Relaxed surfaces of Ti2V2C3 (C2/m)

Miller indices refer to the conventional cell with roughly a = 10.1 Å, b = 3.0 Å, c = 5.1 Å, beta = 103.8°. A slab's termination, or an adsorbate's site, needn't be the most stable one. Unless it was free, the lattice is the bulk crystal's, which may come from another functional.

A (31-1) slab (12 C, 8 Ti and 8 V atoms), relaxed in r2SCAN:
28
Lattice="5.9411 0 0 2.5847 5.8817 0 0 0 21.5031" pbc="T T F"
C 5.763 2.972 7.432
C 2.596 5.876 7.401
C 2.731 2.891 7.473
Ti 4.337 1.438 7.601
V 1.19 1.591 7.608
Ti 4.165 4.422 7.598
V 7.304 4.282 7.708
V 5.687 2.99 9.513
Ti 0.074 0.016 9.668
C 4.397 1.445 9.661
Ti 2.8 2.881 9.733
C 4.234 4.408 9.676
C 7.159 4.366 9.69
V 5.72 5.767 9.804
V 4.138 4.468 11.7
Ti 4.473 1.472 11.77
C 2.876 2.908 11.842
Ti 7.199 4.337 11.835
C 5.625 5.827 11.827
C 2.699 5.869 11.813
V 1.586 1.363 11.99
V 5.91 0.071 13.795
V 6.084 2.762 13.895
Ti 2.937 2.915 13.902
Ti 5.693 5.813 13.905
C 4.543 1.462 14.03
C 1.511 1.381 14.071
C 7.262 4.359 14.102

A (31-1) slab with CO added as an adsorbate (13 C, 1 O, 8 Ti and 8 V atoms), relaxed in r2SCAN with the first 14 atoms held:
30
Lattice="5.9411 0 0 2.5847 5.8817 0 0 0 21.5031" pbc="T T F"
C 2.731 2.891 6.223
C 5.763 2.972 6.182
C 2.596 5.876 6.151
Ti 4.165 4.422 6.348
Ti 4.337 1.438 6.351
V 1.19 1.591 6.358
V 7.304 4.282 6.458
V 5.687 2.99 8.263
Ti 0.074 0.016 8.418
C 4.397 1.445 8.411
C 4.234 4.408 8.426
C 7.159 4.366 8.44
Ti 2.8 2.881 8.483
V 5.72 5.767 8.554
Ti 4.471 1.464 10.523
V 4.151 4.463 10.474
C 2.85 2.903 10.584
Ti 7.189 4.34 10.57
C 5.625 5.832 10.581
C 2.693 5.857 10.585
V 1.572 1.351 10.707
V 0.022 0.03 12.603
Ti 2.865 2.886 12.631
V 5.88 2.9 12.643
C 1.435 1.483 12.664
Ti 5.692 5.805 12.709
C 4.549 1.394 12.754
C 7.251 4.368 12.803
C 4.334 4.248 13.159
O 4.155 5.242 14.002
